Relaxed crystal structures

Mo2O4(P2O7) (Pnma), relaxed in r2SCAN:
{"group": "Pnma", "cell": {"a": 12.679, "b": 6.315, "c": 10.627}, "sites": [["Mo", "4c", -0.0005, 0.25, 0.2232], ["Mo", "4c", 0.2498, 0.25, 0.4777], ["P", "4c", 0.0307, 0.25, 0.6882], ["P", "4c", 0.3436, 0.25, 0.9861], ["O", "4c", 0.0461, 0.25, 0.076], ["O", "4c", 0.1071, 0.25, 0.5806], ["O", "4c", 0.112, 0.25, 0.3146], ["O", "4c", 0.3299, 0.25, 0.6018], ["O", "4c", 0.3363, 0.25, 0.3516], ["O", "4c", 0.414, 0.25, 0.8634], ["O", "4c", 0.4101, 0.25, 0.1005], ["O", "8d", 0.037, 0.0547, 0.7718], ["O", "8d", 0.2265, 0.5558, 0.4703]]}
